Relaxed structures from a DFT study of Ni(CO)4 adsorbed on Al/Ni-terminated NiAl(110) precovered with 5.3 CH3 per nm²

They can include metastable forms and reference structures, such as a clean host or a free molecule. Learned potentials proposed many of the starting structures, and made any amorphous part.

A slab (Al32C9H15Ni33O4), relaxed in rev-vdW-DF2 with the first 32 atoms held:
93
Lattice="9.9787 0 0 -3.3262 9.408 0 0 0 27.5" pbc="T T F"
Ni 0 0 6
Al 2.495 0 6
Ni 4.989 0 6
Al 7.484 0 6
Al -0.832 2.352 6
Ni 1.663 2.352 6
Al 4.158 2.352 6
Ni 6.652 2.352 6
Ni -1.663 4.704 6
Al 0.832 4.704 6
Ni 3.326 4.704 6
Al 5.821 4.704 6
Al -2.495 7.056 6
Ni 0 7.056 6
Al 2.495 7.056 6
Ni 4.989 7.056 6
Al 0.832 1.176 8.037
Ni 3.326 1.176 8.037
Al 5.821 1.176 8.037
Ni 8.316 1.176 8.037
Ni 0 3.528 8.037
Al 2.495 3.528 8.037
Ni 4.989 3.528 8.037
Al 7.484 3.528 8.037
Al -0.832 5.88 8.037
Ni 1.663 5.88 8.037
Al 4.158 5.88 8.037
Ni 6.653 5.88 8.037
Ni -1.663 8.232 8.037
Al 0.832 8.232 8.037
Ni 3.326 8.232 8.037
Al 5.821 8.232 8.037
Al 2.517 0.003 9.992
Al 4.187 2.348 10.038
Ni 1.679 2.36 10.01
Al 0.822 4.708 10.021
Ni 3.326 4.69 10.036
Al 5.837 4.687 10.012
Ni 4.985 7.054 10.028
Ni -3.325 9.405 10.004
Ni 1.688 9.405 10.015
Al 4.161 9.4 10.004
Ni -0.024 7.014 10.126
Al 7.493 7.015 10.097
Al 2.477 7.062 10.066
Al -0.821 2.36 10.151
Ni 6.709 2.374 10.155
Ni -1.659 4.69 10.313
Ni -1.607 8.371 11.912
Ni 8.242 0.981 12.008
Ni 3.308 1.153 11.951
Ni 4.988 3.544 11.978
Ni 0.15 3.652 12.029
Ni 6.516 5.767 12.005
Ni 1.663 5.856 11.993
Al 4.099 5.905 12.028
Al 5.918 8.182 12.029
Ni 3.343 8.265 12.011
Al 0.825 1.2 12.064
Al 5.728 1.196 12.076
Al 2.556 3.462 12.072
Al 0.868 8.251 12.113
Al 7.589 3.413 12.403
Al -0.926 5.995 12.387
C 1.396 4.297 13.707
C 5.26 5.225 13.706
C 4.735 8.95 13.684
H 1.493 5.353 14.044
H 3.767 8.52 14.03
H 8.127 0.558 14.119
H 0.433 3.921 14.114
H 5.185 4.181 14.071
H 6.234 5.621 14.07
H 5.517 8.367 14.219
H 2.183 3.739 14.257
H 4.488 5.792 14.266
C 7.615 3.116 14.427
C -0.985 6.418 14.387
H -1.839 7.074 14.62
H 6.817 2.413 14.723
H -0.073 6.953 14.701
H 8.574 2.683 14.75
H 7.459 4.046 14.993
H -1.071 5.508 15.002
O 0.591 0.931 15.579
O 1.975 9.301 15.766
C 1.592 1.19 16.079
C 4.47 0.562 16.187
O 3.772 4.46 16.704
C 3.537 3.339 16.766
Ni 3.153 1.576 16.906
C 3 1.16 18.662
O 2.902 0.897 19.773

A slab (Al32C9H15Ni33O4), relaxed in rev-vdW-DF2 with the first 32 atoms held:
93
Lattice="9.9787 0 0 -3.3262 9.408 0 0 0 27.5" pbc="T T F"
Ni 0 0 6
Al 2.495 0 6
Ni 4.989 0 6
Al 7.484 0 6
Al -0.832 2.352 6
Ni 1.663 2.352 6
Al 4.158 2.352 6
Ni 6.652 2.352 6
Ni -1.663 4.704 6
Al 0.832 4.704 6
Ni 3.326 4.704 6
Al 5.821 4.704 6
Al -2.495 7.056 6
Ni 0 7.056 6
Al 2.495 7.056 6
Ni 4.989 7.056 6
Al 0.832 1.176 8.037
Ni 3.326 1.176 8.037
Al 5.821 1.176 8.037
Ni 8.316 1.176 8.037
Ni 0 3.528 8.037
Al 2.495 3.528 8.037
Ni 4.989 3.528 8.037
Al 7.484 3.528 8.037
Al -0.832 5.88 8.037
Ni 1.663 5.88 8.037
Al 4.158 5.88 8.037
Ni 6.653 5.88 8.037
Ni -1.663 8.232 8.037
Al 0.832 8.232 8.037
Ni 3.326 8.232 8.037
Al 5.821 8.232 8.037
Al 7.511 0.015 10.032
Al -0.818 2.341 10.023
Al 4.168 2.364 10.001
Ni 6.655 2.357 10.03
Al 0.826 4.673 10.032
Ni 3.338 4.691 10.011
Ni 8.311 4.699 10.03
Ni 5.006 7.049 10.012
Al 7.476 7.042 10.001
Al 2.499 7.053 10.032
Al 5.804 4.716 10.061
Ni 0.013 7.074 10.091
Ni 1.65 9.389 10.091
Ni 0.051 0.022 10.164
Ni 1.658 2.294 10.164
Al -0.813 9.394 10.207
Ni 1.651 5.882 11.913
Ni 3.32 8.243 11.913
Al 5.882 1.157 12.049
Ni 8.332 1.241 12.002
Ni 3.475 1.41 12.014
Ni -0.057 3.487 12.003
Ni 4.967 3.563 12.012
Al 7.433 3.563 12.037
Al -0.793 5.827 12.048
Ni 6.612 5.888 12.013
Ni -1.834 8.01 12.015
Al 2.427 3.631 12.073
Al 4.126 5.901 12.143
Al 5.701 8.26 12.076
Al 0.806 8.249 12.311
Al 0.953 1.088 12.364
C 4.697 2.001 13.702
C 8.567 2.769 13.676
C -1.985 6.654 13.706
H 8.51 1.717 14.035
H 4.789 3.058 14.04
H -0.436 3.171 14.031
H 7.03 6.212 14.046
H 3.747 1.613 14.126
H -1.936 7.677 14.132
H 5.498 1.451 14.241
H -1.196 6.08 14.24
H 7.802 3.315 14.262
C 1.003 8.114 14.335
C 1.116 0.961 14.392
H 0.963 7.053 14.631
H 1.996 8.49 14.627
H 1.983 0.349 14.677
H 0.222 0.497 14.839
H 1.248 1.956 14.848
H 0.241 8.664 14.909
O 1.722 4.5 15.692
O 4.689 8.44 15.719
C 2.693 4.98 16.07
C 4.49 7.374 16.093
O 6.548 3.981 16.278
C 5.632 4.655 16.438
Ni 4.203 5.711 16.757
C 3.98 5.838 18.55
O 3.838 5.907 19.685

A slab (Al32C9H15Ni33O4), relaxed in rev-vdW-DF2 with the first 32 atoms held:
93
Lattice="9.9787 0 0 -3.3262 9.408 0 0 0 27.5" pbc="T T F"
Ni 0 0 6
Al 2.495 0 6
Ni 4.989 0 6
Al 7.484 0 6
Al -0.832 2.352 6
Ni 1.663 2.352 6
Al 4.158 2.352 6
Ni 6.652 2.352 6
Ni -1.663 4.704 6
Al 0.832 4.704 6
Ni 3.326 4.704 6
Al 5.821 4.704 6
Al -2.495 7.056 6
Ni 0 7.056 6
Al 2.495 7.056 6
Ni 4.989 7.056 6
Al 0.832 1.176 8.037
Ni 3.326 1.176 8.037
Al 5.821 1.176 8.037
Ni 8.316 1.176 8.037
Ni 0 3.528 8.037
Al 2.495 3.528 8.037
Ni 4.989 3.528 8.037
Al 7.484 3.528 8.037
Al -0.832 5.88 8.037
Ni 1.663 5.88 8.037
Al 4.158 5.88 8.037
Ni 6.653 5.88 8.037
Ni -1.663 8.232 8.037
Al 0.832 8.232 8.037
Ni 3.326 8.232 8.037
Al 5.821 8.232 8.037
Al 7.508 0.017 10.032
Al -0.82 2.344 10.024
Al 4.166 2.365 10
Ni 6.652 2.359 10.03
Al 0.824 4.675 10.032
Ni 3.335 4.692 10.012
Ni 8.309 4.701 10.03
Al 7.474 7.044 10
Al 2.497 7.054 10.031
Ni 5.003 7.051 10.012
Al 5.802 4.717 10.061
Ni 0.011 7.076 10.091
Ni 1.647 9.391 10.09
Ni 0.049 0.024 10.164
Ni 1.656 2.298 10.164
Al -0.816 9.397 10.206
Ni 1.647 5.886 11.913
Ni 3.315 8.244 11.913
Al 5.878 1.159 12.048
Ni 8.328 1.245 12.003
Ni 3.471 1.414 12.014
Ni -0.06 3.493 12.002
Ni 4.963 3.566 12.012
Al 7.429 3.566 12.037
Al -0.797 5.831 12.048
Ni 6.608 5.892 12.012
Ni -1.839 8.015 12.013
Al 2.423 3.634 12.075
Al 4.123 5.904 12.144
Al 5.697 8.264 12.075
Al 0.801 8.253 12.31
Al 0.949 1.093 12.364
C 4.697 2.007 13.702
C 8.553 2.769 13.678
C -1.991 6.661 13.702
H 8.498 1.716 14.033
H 4.791 3.064 14.041
H -0.452 3.173 14.035
H 7.023 6.22 14.04
H 3.748 1.62 14.127
H -1.943 7.685 14.127
H 5.5 1.458 14.239
H -1.204 6.088 14.239
H 7.785 3.31 14.266
C 0.98 8.125 14.335
C 1.108 0.976 14.393
H 0.951 7.065 14.631
H 1.964 8.517 14.634
H 1.976 0.367 14.682
H 0.215 0.511 14.841
H 1.238 1.972 14.845
H 0.205 8.665 14.9
O 1.711 4.565 15.712
O 4.562 8.609 15.713
C 2.668 5.081 16.078
C 4.396 7.533 16.076
O 6.543 4.192 16.227
C 5.613 4.843 16.404
Ni 4.163 5.864 16.743
C 3.961 6.014 18.536
O 3.834 6.113 19.671

A slab (Al32C9H15Ni33O4), relaxed in rev-vdW-DF2 with the first 32 atoms held:
93
Lattice="9.9787 0 0 -3.3262 9.408 0 0 0 27.5" pbc="T T F"
Ni 0 0 6
Al 2.495 0 6
Ni 4.989 0 6
Al 7.484 0 6
Al -0.832 2.352 6
Ni 1.663 2.352 6
Al 4.158 2.352 6
Ni 6.652 2.352 6
Ni -1.663 4.704 6
Al 0.832 4.704 6
Ni 3.326 4.704 6
Al 5.821 4.704 6
Al -2.495 7.056 6
Ni 0 7.056 6
Al 2.495 7.056 6
Ni 4.989 7.056 6
Al 0.832 1.176 8.037
Ni 3.326 1.176 8.037
Al 5.821 1.176 8.037
Ni 8.316 1.176 8.037
Ni 0 3.528 8.037
Al 2.495 3.528 8.037
Ni 4.989 3.528 8.037
Al 7.484 3.528 8.037
Al -0.832 5.88 8.037
Ni 1.663 5.88 8.037
Al 4.158 5.88 8.037
Ni 6.653 5.88 8.037
Ni -1.663 8.232 8.037
Al 0.832 8.232 8.037
Ni 3.326 8.232 8.037
Al 5.821 8.232 8.037
Al 2.519 0.002 9.993
Al 4.188 2.347 10.039
Ni 1.681 2.359 10.011
Al 0.823 4.707 10.022
Ni 3.326 4.689 10.036
Al 5.838 4.686 10.012
Ni 4.986 7.054 10.027
Ni -3.324 9.404 10.004
Ni 1.689 9.404 10.015
Al 4.162 9.4 10.004
Ni -0.022 7.013 10.125
Al 7.495 7.014 10.097
Al 2.478 7.061 10.066
Al -0.82 2.359 10.15
Ni 6.71 2.374 10.156
Ni 8.32 4.688 10.313
Ni -1.605 8.367 11.912
Ni 8.246 0.98 12.007
Ni 3.309 1.151 11.952
Ni 4.99 3.543 11.978
Ni 0.152 3.647 12.031
Ni 6.518 5.765 12.004
Ni 1.664 5.855 11.994
Al 4.1 5.906 12.026
Al 5.919 8.181 12.028
Ni 3.345 8.266 12.01
Al 0.828 1.197 12.064
Al 5.729 1.194 12.077
Al 2.557 3.461 12.075
Al 0.869 8.249 12.112
Al 7.591 3.41 12.405
Al -0.925 5.99 12.384
C 1.406 4.298 13.712
C 5.262 5.223 13.7
C 4.737 8.947 13.684
H 1.497 5.356 14.043
H 3.767 8.521 14.029
H 8.135 0.555 14.119
H 0.443 3.92 14.119
H 5.188 4.178 14.063
H 6.234 5.619 14.069
H 5.516 8.361 14.219
H 2.194 3.747 14.269
H 4.488 5.786 14.263
C 7.61 3.1 14.428
C -0.996 6.4 14.386
H -1.838 7.074 14.614
H 6.821 2.383 14.715
H -0.076 6.91 14.711
H 8.575 2.679 14.753
H 7.436 4.022 15.002
H -1.11 5.488 14.992
O 0.665 0.795 15.542
O 1.946 8.637 15.832
C 1.69 0.928 16.041
C 1.171 9.392 16.215
O 4.197 3.94 16.626
C 3.848 2.85 16.709
Ni 3.276 1.142 16.883
C 3.05 0.778 18.643
O 2.905 0.545 19.755

A slab (Al32C9H15Ni33O4), relaxed in rev-vdW-DF2 with the first 32 atoms held:
93
Lattice="9.9787 0 0 -3.3262 9.408 0 0 0 27.5" pbc="T T F"
Ni 0 0 6
Al 2.495 0 6
Ni 4.989 0 6
Al 7.484 0 6
Al -0.832 2.352 6
Ni 1.663 2.352 6
Al 4.158 2.352 6
Ni 6.652 2.352 6
Ni -1.663 4.704 6
Al 0.832 4.704 6
Ni 3.326 4.704 6
Al 5.821 4.704 6
Al -2.495 7.056 6
Ni 0 7.056 6
Al 2.495 7.056 6
Ni 4.989 7.056 6
Al 0.832 1.176 8.037
Ni 3.326 1.176 8.037
Al 5.821 1.176 8.037
Ni 8.316 1.176 8.037
Ni 0 3.528 8.037
Al 2.495 3.528 8.037
Ni 4.989 3.528 8.037
Al 7.484 3.528 8.037
Al -0.832 5.88 8.037
Ni 1.663 5.88 8.037
Al 4.158 5.88 8.037
Ni 6.653 5.88 8.037
Ni -1.663 8.232 8.037
Al 0.832 8.232 8.037
Ni 3.326 8.232 8.037
Al 5.821 8.232 8.037
Ni 0.005 0.002 10.019
Al 2.515 0.008 10.04
Ni 1.663 2.351 10.045
Al 4.165 2.352 10.012
Al 9.14 2.356 10.017
Ni 3.298 4.714 10.022
Al -2.494 7.06 9.989
Ni 0.01 7.074 10.018
Al 2.475 7.065 10.003
Ni 4.959 7.073 10.008
Al 0.804 4.716 10.06
Al 5.819 4.672 10.095
Ni 8.279 4.655 10.109
Ni 5.021 0.043 10.157
Al 7.482 0.016 10.155
Ni 6.657 2.349 10.299
Ni 6.697 6.023 11.912
Ni -1.681 8.205 11.937
Ni 3.336 1.197 11.99
Ni 8.469 1.31 12.024
Ni 4.853 3.413 12.008
Ni -0.008 3.515 11.991
Al 2.436 3.575 12.049
Al 4.261 5.811 12.016
Ni 1.696 5.896 12.007
Ni 3.273 8.02 12.012
Al 0.893 1.111 12.057
Al -0.818 5.891 12.066
Al 0.759 8.246 12.102
Al 5.794 8.252 12.097
Al 5.94 1.089 12.386
Al 7.385 3.654 12.395
C -0.231 1.964 13.692
C 3.549 2.749 13.696
C 1.973 7.308 13.674
H 3.477 1.685 14.018
H -0.151 3.027 14.017
H 1.884 6.247 14.01
H 8.793 1.576 14.104
H 4.504 3.139 14.103
H 2.943 7.674 14.068
H 0.566 1.425 14.248
H 2.755 3.282 14.26
H 1.198 7.852 14.251
C 6.079 0.919 14.417
C 7.325 4.114 14.39
H 7.831 5.076 14.577
H 6.949 0.299 14.686
H 6.286 4.233 14.734
H 5.186 0.447 14.856
H 6.206 1.897 14.899
H 7.809 3.352 15.021
O 4.707 6.383 15.601
O -0.83 8.657 15.628
C 5.423 7.143 16.077
C -1.871 8.511 16.09
Ni 6.514 8.317 16.923
C 9.036 0.526 17.074
O 8.544 1.554 17.202
C 6.836 7.667 18.582
O 7.045 7.252 19.63

A slab (Al32C5H15Ni32), relaxed in rev-vdW-DF2 with the first 32 atoms held:
84
Lattice="9.9787 0 0 -3.3262 9.408 0 0 0 27.5" pbc="T T F"
Ni 0 0 6
Al 2.495 0 6
Ni 4.989 0 6
Al 7.484 0 6
Al -0.832 2.352 6
Ni 1.663 2.352 6
Al 4.158 2.352 6
Ni 6.652 2.352 6
Ni -1.663 4.704 6
Al 0.832 4.704 6
Ni 3.326 4.704 6
Al 5.821 4.704 6
Al -2.495 7.056 6
Ni 0 7.056 6
Al 2.495 7.056 6
Ni 4.989 7.056 6
Al 0.832 1.176 8.037
Ni 3.326 1.176 8.037
Al 5.821 1.176 8.037
Ni 8.316 1.176 8.037
Ni 0 3.528 8.037
Al 2.495 3.528 8.037
Ni 4.989 3.528 8.037
Al 7.484 3.528 8.037
Al -0.832 5.88 8.037
Ni 1.663 5.88 8.037
Al 4.158 5.88 8.037
Ni 6.653 5.88 8.037
Ni -1.663 8.232 8.037
Al 0.832 8.232 8.037
Ni 3.326 8.232 8.037
Al 5.821 8.232 8.037
Al 7.508 0.017 10.031
Al -0.821 2.344 10.027
Al 4.164 2.365 9.999
Ni 6.652 2.36 10.03
Al 0.823 4.676 10.032
Ni 3.333 4.691 10.013
Ni 8.308 4.702 10.03
Al 7.474 7.045 9.999
Al 2.496 7.055 10.035
Ni 5.003 7.054 10.013
Al 5.8 4.718 10.06
Ni 0.01 7.077 10.09
Ni 1.647 9.391 10.09
Ni 0.046 0.024 10.165
Ni 1.656 2.3 10.165
Al -0.818 9.398 10.203
Ni 1.642 5.882 11.915
Ni 3.318 8.251 11.915
Al 5.873 1.163 12.044
Ni 8.321 1.244 12.003
Ni 3.466 1.412 12.011
Ni -0.062 3.501 12.003
Ni 4.959 3.565 12.008
Al 7.426 3.569 12.036
Al -0.801 5.835 12.044
Ni 6.607 5.896 12.008
Ni -1.839 8.022 12.011
Al 2.421 3.635 12.083
Al 4.122 5.906 12.139
Al 5.696 8.266 12.083
Al 0.8 8.254 12.303
Al 0.943 1.098 12.361
C 4.695 2.003 13.697
C 8.528 2.789 13.696
C -1.986 6.666 13.697
H 8.475 1.735 14.045
H 4.793 3.055 14.048
H -0.474 3.191 14.045
H 7.034 6.224 14.049
H 3.747 1.615 14.121
H -1.936 7.69 14.121
H 5.495 1.443 14.228
H -1.191 6.099 14.228
H 7.76 3.332 14.285
C 1.017 8.101 14.324
C 1.105 0.984 14.391
H 0.99 7.039 14.616
H 2.01 8.48 14.616
H 1.971 0.372 14.682
H 0.211 0.523 14.842
H 1.24 1.981 14.841
H 0.252 8.642 14.902
